Relaxed structures from a DFT study of In in place of Ga at the 180° domain wall on (21-30) in wurtzite GaN

They can include metastable forms and reference structures, such as a clean host or a free molecule. Learned potentials proposed many of the starting structures, and made any amorphous part.

The defect with the wall at one place (Ga107InN108), relaxed in r2SCAN+rVV10:
216
Lattice="10.3488 0 0 0 8.4054 0 -0.0001 2.9988 28.1843" pbc="T T T"
N 2.785 0.243 0.392
N 7.958 0.243 0.391
Ga 4.76 0.259 0.399
Ga 9.934 0.259 0.398
N 0.196 2.029 0.741
Ga 2.172 2.011 0.744
N 5.37 2.03 0.743
Ga 7.346 2.011 0.744
N 2.779 5.657 1.44
N 7.953 5.656 1.44
Ga 9.932 5.661 1.449
Ga 4.758 5.661 1.452
Ga 2.15 7.442 1.747
Ga 7.324 7.441 1.747
N 0.211 7.45 1.757
N 5.385 7.45 1.76
Ga 4.735 2.648 2.448
Ga 9.909 2.648 2.445
N 2.794 2.65 2.454
N 7.968 2.65 2.453
N 0.207 4.441 2.796
Ga 2.15 4.447 2.79
N 5.381 4.441 2.801
Ga 7.324 4.446 2.79
N 2.788 8.051 3.486
Ga 4.735 8.054 3.493
N 7.962 8.051 3.486
Ga 9.909 8.054 3.49
N 0.202 1.446 3.831
Ga 2.15 1.443 3.836
N 5.376 1.447 3.836
Ga 7.324 1.443 3.836
N 2.789 5.047 4.526
Ga 4.735 5.047 4.531
N 7.962 5.046 4.527
Ga 9.909 5.047 4.524
N 0.201 6.847 4.867
Ga 2.151 6.848 4.869
N 5.376 6.848 4.872
Ga 7.325 6.848 4.87
N 2.788 2.045 5.566
Ga 4.737 2.045 5.567
N 7.962 2.045 5.566
Ga 9.911 2.044 5.561
N 0.202 3.844 5.898
Ga 2.15 3.846 5.908
N 5.375 3.845 5.912
Ga 7.323 3.846 5.909
N 2.788 7.448 6.603
Ga 4.736 7.448 6.605
N 7.962 7.448 6.604
Ga 9.911 7.448 6.6
N 0.201 0.842 6.943
Ga 2.15 0.843 6.95
N 5.375 0.844 6.953
Ga 7.324 0.843 6.951
N 2.789 4.447 7.639
Ga 4.736 4.446 7.643
N 7.96 4.447 7.641
Ga 9.909 4.447 7.622
N 0.201 6.242 7.98
Ga 2.15 6.246 7.987
N 5.374 6.247 7.991
Ga 7.322 6.247 7.989
N 2.786 1.445 8.685
Ga 4.735 1.444 8.686
N 7.962 1.443 8.684
Ga 9.912 1.442 8.674
N 0.199 3.248 8.995
Ga 2.147 3.248 9.022
N 5.375 3.246 9.027
Ga 7.323 3.245 9.024
N 2.787 6.846 9.72
Ga 4.736 6.847 9.723
N 7.961 6.844 9.723
Ga 9.909 6.838 9.71
N 0.199 8.63 10.046
Ga 2.147 8.644 10.067
N 5.374 8.647 10.071
Ga 7.322 8.645 10.067
N 2.792 3.857 10.749
Ga 9.91 3.851 10.72
N 7.957 3.844 10.762
Ga 4.733 3.853 10.755
N 0.194 5.649 11.112
N 5.377 5.65 11.113
Ga 7.324 5.647 11.113
Ga 2.146 5.65 11.111
N 2.792 9.237 11.803
Ga 4.734 9.241 11.806
Ga 9.909 9.238 11.77
N 7.956 9.251 11.803
N 0.248 2.608 12.007
Ga 2.174 2.639 12.121
N 5.338 2.646 12.145
Ga 7.28 2.64 12.129
N 2.79 6.257 12.837
Ga 4.732 6.259 12.84
Ga 9.909 6.289 12.839
N 7.958 6.244 12.851
Ga 7.322 8.047 13.19
N 0.192 8.084 13.194
Ga 2.14 8.051 13.193
N 5.377 8.053 13.201
Ga 4.722 3.247 13.896
N 7.806 3.245 13.884
In 9.913 3.248 13.894
N 2.762 3.25 13.887
Ga 2.176 5.075 14.249
N 5.344 5.055 14.238
Ga 7.28 5.06 14.246
N 0.254 5.196 14.264
N 2.797 8.629 14.934
Ga 4.729 8.643 14.945
N 7.964 8.643 14.932
Ga 9.907 8.623 14.967
Ga 7.292 2.012 15.25
Ga 2.197 2.017 15.272
N 5.317 2.033 15.268
N 0.238 1.94 15.366
N 2.789 5.668 15.97
Ga 4.756 5.686 15.961
N 7.952 5.652 15.952
Ga 9.932 5.695 15.982
N 0.189 7.448 16.344
Ga 2.163 7.434 16.31
Ga 7.346 7.428 16.302
N 5.375 7.452 16.31
Ga 0.287 2.645 17.148
N 2.263 2.65 17.112
N 7.4 2.631 17.089
Ga 5.421 2.659 17.108
N 4.834 4.437 17.447
Ga 8.019 4.4 17.441
N 9.998 4.419 17.447
Ga 2.859 4.42 17.456
N 7.422 8.051 18.141
Ga 0.266 8.067 18.174
N 2.246 8.06 18.15
Ga 5.442 8.06 18.156
Ga 2.88 9.841 18.467
N 4.816 9.848 18.473
Ga 8.045 9.84 18.452
N 9.983 9.85 18.498
Ga 0.286 5.048 19.154
Ga 5.466 5.05 19.154
N 7.407 5.046 19.154
N 2.228 5.053 19.163
Ga 2.874 6.849 19.501
N 4.817 6.841 19.507
Ga 8.049 6.843 19.496
N 9.991 6.838 19.515
N 7.409 10.449 20.194
Ga 0.288 10.454 20.221
N 2.235 10.452 20.202
Ga 5.464 10.454 20.205
Ga 2.873 3.845 20.544
N 4.822 3.848 20.541
Ga 8.049 3.842 20.541
N 9.996 3.849 20.546
Ga 0.287 7.445 21.245
N 2.235 7.447 21.238
Ga 5.462 7.447 21.24
N 7.409 7.444 21.233
Ga 2.872 9.248 21.583
N 4.822 9.247 21.582
Ga 8.046 9.246 21.578
N 9.995 9.244 21.591
Ga 0.285 4.446 22.277
N 2.234 4.447 22.275
Ga 5.46 4.445 22.273
N 7.408 4.445 22.271
Ga 2.873 6.247 22.621
N 4.821 6.245 22.62
Ga 8.046 6.245 22.619
N 9.995 6.244 22.625
Ga 0.284 9.847 23.322
N 2.234 9.849 23.317
Ga 5.458 9.848 23.317
N 7.408 9.848 23.313
Ga 2.874 3.244 23.654
N 4.821 3.245 23.657
Ga 8.048 3.243 23.652
N 9.995 3.244 23.659
Ga 0.285 6.848 24.353
N 2.233 6.844 24.352
Ga 5.46 6.847 24.351
N 7.408 6.843 24.351
Ga 2.875 8.642 24.694
N 4.821 8.645 24.7
Ga 8.048 8.642 24.692
N 9.995 8.644 24.703
Ga 0.285 3.844 25.395
N 2.228 3.85 25.385
Ga 5.459 3.844 25.393
N 7.402 3.849 25.383
Ga 2.874 5.642 25.739
N 4.816 5.64 25.732
Ga 8.048 5.641 25.738
N 9.99 5.639 25.733
N 2.224 9.246 26.427
N 7.398 9.245 26.426
Ga 0.285 9.254 26.44
Ga 5.46 9.255 26.439
Ga 2.851 11.035 26.734
N 4.831 11.04 26.745
Ga 8.025 11.035 26.733
N 10.004 11.04 26.745
Ga 0.263 6.279 27.442
N 2.239 6.261 27.444
Ga 5.437 6.279 27.442
N 7.413 6.26 27.443
Ga 2.85 8.031 27.787
N 4.825 8.048 27.794
Ga 8.024 8.031 27.785
N 9.999 8.047 27.793

The defect with the wall at one place (Ga107InN108), relaxed in r2SCAN+rVV10:
216
Lattice="10.3488 0 0 0 8.4054 0 -0.0001 2.9988 28.1843" pbc="T T T"
N 2.784 0.243 0.392
N 7.958 0.243 0.392
Ga 4.759 0.259 0.399
Ga 9.933 0.259 0.399
N 0.196 2.03 0.741
Ga 2.172 2.012 0.743
N 5.37 2.03 0.742
Ga 7.346 2.012 0.744
N 2.779 5.657 1.44
N 7.952 5.656 1.44
Ga 9.932 5.661 1.449
Ga 4.758 5.661 1.452
Ga 2.15 7.442 1.747
Ga 7.324 7.441 1.747
N 0.211 7.45 1.758
N 5.385 7.45 1.759
Ga 4.735 2.649 2.447
Ga 9.909 2.649 2.445
N 2.794 2.65 2.453
N 7.968 2.65 2.453
N 0.208 4.441 2.796
Ga 2.15 4.447 2.79
N 5.382 4.441 2.801
Ga 7.324 4.447 2.791
N 2.789 8.051 3.486
Ga 4.735 8.054 3.493
N 7.963 8.051 3.486
Ga 9.909 8.054 3.491
N 0.202 1.446 3.831
Ga 2.15 1.443 3.835
N 5.376 1.447 3.835
Ga 7.324 1.443 3.836
N 2.789 5.047 4.526
Ga 4.736 5.047 4.532
N 7.963 5.046 4.527
Ga 9.91 5.048 4.525
N 0.202 6.847 4.868
Ga 2.152 6.848 4.869
N 5.376 6.848 4.872
Ga 7.326 6.848 4.87
N 2.789 2.046 5.566
Ga 4.738 2.045 5.567
N 7.963 2.046 5.566
Ga 9.912 2.044 5.561
N 0.203 3.844 5.899
Ga 2.151 3.846 5.908
N 5.376 3.845 5.912
Ga 7.324 3.846 5.91
N 2.789 7.449 6.604
Ga 4.737 7.449 6.606
N 7.963 7.448 6.605
Ga 9.912 7.448 6.601
N 0.202 0.842 6.943
Ga 2.151 0.844 6.95
N 5.376 0.844 6.952
Ga 7.325 0.844 6.951
N 2.791 4.447 7.639
Ga 4.738 4.446 7.643
N 7.962 4.447 7.642
Ga 9.91 4.447 7.623
N 0.202 6.242 7.98
Ga 2.151 6.246 7.988
N 5.375 6.247 7.991
Ga 7.324 6.247 7.99
N 2.788 1.446 8.684
Ga 4.737 1.445 8.685
N 7.964 1.444 8.683
Ga 9.914 1.443 8.674
N 0.201 3.249 8.997
Ga 2.149 3.248 9.023
N 5.377 3.246 9.028
Ga 7.325 3.246 9.027
N 2.789 6.845 9.721
Ga 4.738 6.846 9.724
N 7.963 6.845 9.724
Ga 9.911 6.838 9.711
N 0.202 8.63 10.044
Ga 2.15 8.645 10.065
N 5.377 8.647 10.068
Ga 7.324 8.646 10.066
Ga 9.912 3.853 10.722
N 7.96 3.845 10.765
N 2.794 3.858 10.751
Ga 4.736 3.854 10.756
Ga 7.327 5.648 11.115
N 0.196 5.65 11.115
Ga 2.148 5.651 11.111
N 5.379 5.651 11.115
N 2.795 9.238 11.799
Ga 4.736 9.24 11.802
Ga 9.911 9.238 11.767
N 7.959 9.253 11.801
N 0.252 2.607 12.007
Ga 2.179 2.639 12.125
N 5.341 2.644 12.145
Ga 7.284 2.641 12.136
N 2.792 6.259 12.84
Ga 4.736 6.257 12.846
Ga 9.914 6.287 12.847
N 7.96 6.248 12.854
N 0.195 8.088 13.193
Ga 2.144 8.056 13.191
N 5.38 8.055 13.197
Ga 7.326 8.055 13.192
N 2.761 3.242 13.891
Ga 4.727 3.246 13.891
N 7.806 3.24 13.892
In 9.918 3.244 13.892
Ga 2.177 5.072 14.243
N 5.34 5.057 14.245
Ga 7.281 5.06 14.238
N 0.25 5.197 14.273
N 2.797 8.636 14.929
Ga 4.734 8.636 14.938
N 7.966 8.653 14.932
Ga 9.912 8.619 14.963
Ga 2.178 2.024 15.31
N 5.346 2.033 15.288
Ga 7.283 2.028 15.302
N 0.258 1.946 15.404
N 2.802 5.649 15.992
N 7.968 5.639 15.972
Ga 4.734 5.656 15.998
Ga 9.909 5.669 16.016
N 0.185 7.438 16.334
Ga 2.163 7.435 16.295
N 5.369 7.44 16.299
Ga 7.345 7.432 16.287
N 7.955 2.649 16.997
N 2.793 2.665 17.012
Ga 4.758 2.679 17.005
Ga 9.938 2.659 17.041
Ga 2.169 4.431 17.344
N 5.377 4.447 17.348
Ga 7.35 4.425 17.339
N 0.191 4.44 17.355
N 7.412 8.04 18.132
N 2.239 8.051 18.138
Ga 5.436 8.061 18.14
Ga 0.263 8.071 18.16
Ga 2.853 9.818 18.495
N 4.83 9.832 18.489
Ga 8.014 9.81 18.495
N 9.986 9.828 18.525
Ga 0.264 5.058 19.2
N 2.241 5.055 19.184
Ga 5.441 5.057 19.192
N 7.421 5.05 19.18
Ga 2.872 6.84 19.492
N 4.811 6.846 19.501
Ga 8.047 6.837 19.491
N 9.985 6.846 19.511
Ga 0.285 10.452 20.213
N 2.228 10.455 20.204
Ga 5.458 10.451 20.197
N 7.398 10.453 20.204
Ga 2.871 3.847 20.536
N 4.814 3.84 20.543
Ga 8.046 3.843 20.536
N 9.988 3.841 20.551
N 2.233 7.449 21.232
N 7.407 7.448 21.23
Ga 0.285 7.451 21.244
Ga 5.46 7.451 21.237
Ga 2.871 9.246 21.585
N 4.818 9.249 21.583
Ga 8.045 9.245 21.585
N 9.993 9.247 21.595
Ga 0.285 4.445 22.282
N 2.232 4.445 22.273
Ga 5.459 4.444 22.276
N 7.406 4.444 22.272
Ga 2.869 6.246 22.615
N 4.819 6.245 22.616
Ga 8.043 6.245 22.615
N 9.993 6.245 22.621
Ga 0.282 9.848 23.323
N 2.232 9.849 23.317
Ga 5.456 9.848 23.317
N 7.405 9.848 23.316
Ga 2.872 3.245 23.653
N 4.819 3.245 23.657
Ga 8.046 3.244 23.653
N 9.993 3.245 23.66
N 2.232 6.844 24.349
Ga 5.458 6.847 24.348
N 7.406 6.843 24.348
Ga 0.283 6.848 24.351
Ga 2.873 8.641 24.694
N 4.819 8.644 24.7
Ga 8.047 8.641 24.693
N 9.993 8.644 24.704
Ga 0.283 3.844 25.396
N 2.226 3.85 25.385
Ga 5.458 3.844 25.394
N 7.4 3.85 25.385
Ga 2.873 5.642 25.737
N 4.814 5.64 25.73
Ga 8.047 5.642 25.737
N 9.988 5.64 25.732
N 2.223 9.245 26.427
N 7.397 9.245 26.427
Ga 0.284 9.254 26.44
Ga 5.458 9.254 26.438
Ga 2.85 11.035 26.734
N 4.829 11.039 26.744
Ga 8.024 11.035 26.734
N 10.003 11.039 26.745
Ga 0.262 6.279 27.441
N 2.238 6.261 27.442
Ga 5.436 6.279 27.44
N 7.412 6.26 27.442
Ga 2.849 8.031 27.786
N 4.824 8.047 27.794
Ga 8.023 8.031 27.786
N 9.998 8.047 27.793
